Relaxed crystal structures

Tb2O2BrCl (P4/nmm), relaxed in rev-vdW-DF2:
{"group": "P4/nmm", "origin": 2, "cell": {"a": 3.873, "c": 14.819}, "sites": [["Tb", "2c", 0.25, 0.25, 0.1487], ["Tb", "2c", 0.25, 0.25, 0.6971], ["O", "4f", 0.75, 0.25, 0.226], ["Br", "2c", 0.25, 0.25, 0.4115], ["Cl", "2c", 0.25, 0.25, 0.942]]}

LiH2PO2 (C2/m), relaxed in rev-vdW-DF2:
{"group": "C2/m", "cell": {"a": 9.459, "b": 5.313, "c": 6.511, "beta": 109.62}, "sites": [["Li", "4g", 0, 0.2497, 0], ["P", "4i", 0.3132, 0, 0.2778], ["O", "4i", 0.1447, 0, 0.1591], ["O", "4i", 0.4181, 0, 0.1448], ["H", "8j", 0.3498, 0.2109, 0.4211]]}

LiPO2F2 (C2/m), relaxed in rev-vdW-DF2:
{"group": "C2/m", "cell": {"a": 9.569, "b": 5.399, "c": 7.271, "beta": 108.8}, "sites": [["Li", "4g", 0, 0.2499, 0], ["P", "4i", 0.3073, 0, 0.2347], ["O", "4i", 0.1451, 0, 0.1277], ["O", "4i", 0.4153, 0, 0.1249], ["F", "8j", 0.3439, 0.2221, 0.3799]]}

HPO2F2 (Cmc21), relaxed in rev-vdW-DF2:
{"group": "Cmc2_1", "cell": {"a": 5.272, "b": 14.104, "c": 5.734}, "sites": [["P", "4a", 0, 0.1394, 0.255], ["O", "4a", 0, 0.11, -0.0028], ["O", "4a", 0, 0.0666, 0.4399], ["H", "4a", 0, 0.0376, -0.0365], ["F", "8b", 0.2245, 0.2096, 0.2816]]}

Al(OH)2F (P-1), relaxed in rev-vdW-DF2:
{"group": "P-1", "cell": {"a": 4.939, "b": 4.933, "c": 5.291, "alpha": 114.71, "beta": 73.9, "gamma": 116.81}, "sites": [["Al", "2i", 0.3223, 0.6766, 0.0005], ["O", "2i", 0.3508, 0.0986, 0.2166], ["O", "2i", -0.012, 0.4591, 0.2133], ["F", "2i", 0.5979, 0.7053, 0.2107], ["H", "2i", 0.3536, 0.1687, 0.4188], ["H", "2i", 0.0138, 0.3121, 0.2752]]}

LiPO2F2 (P-421m), relaxed in rev-vdW-DF2:
{"group": "P-42_1m", "cell": {"a": 4.627, "c": 7.478}, "sites": [["Li", "2a", 0, 0, 0], ["P", "2c", 0, 0.5, 0.2448], ["O", "4e", 0.1965, 0.6965, 0.1411], ["F", "4e", 0.3168, 0.8168, 0.6222]]}

BeSiO2F2 (P-421m), relaxed in rev-vdW-DF2:
{"group": "P-42_1m", "cell": {"a": 3.992, "c": 7.989}, "sites": [["Be", "2a", 0, 0, 0], ["Si", "2c", 0, 0.5, 0.2411], ["O", "4e", 0.2268, 0.7268, 0.1122], ["F", "4e", 0.2732, 0.7732, 0.6426]]}

NaPO2F2 (P-421m), relaxed in rev-vdW-DF2:
{"group": "P-42_1m", "cell": {"a": 5.961, "c": 5.517}, "sites": [["Na", "2a", 0, 0, 0], ["P", "2c", 0, 0.5, 0.2386], ["O", "4e", 0.155, 0.655, 0.1079], ["F", "4e", 0.3574, 0.8574, 0.5755]]}

LiPO2F2 (P-421m), relaxed in r2SCAN:
{"group": "P-42_1m", "cell": {"a": 4.622, "c": 7.427}, "sites": [["Li", "2a", 0, 0, 0], ["P", "2c", 0, 0.5, 0.2436], ["O", "4e", 0.195, 0.695, 0.14], ["F", "4e", 0.3188, 0.8188, 0.6239]]}
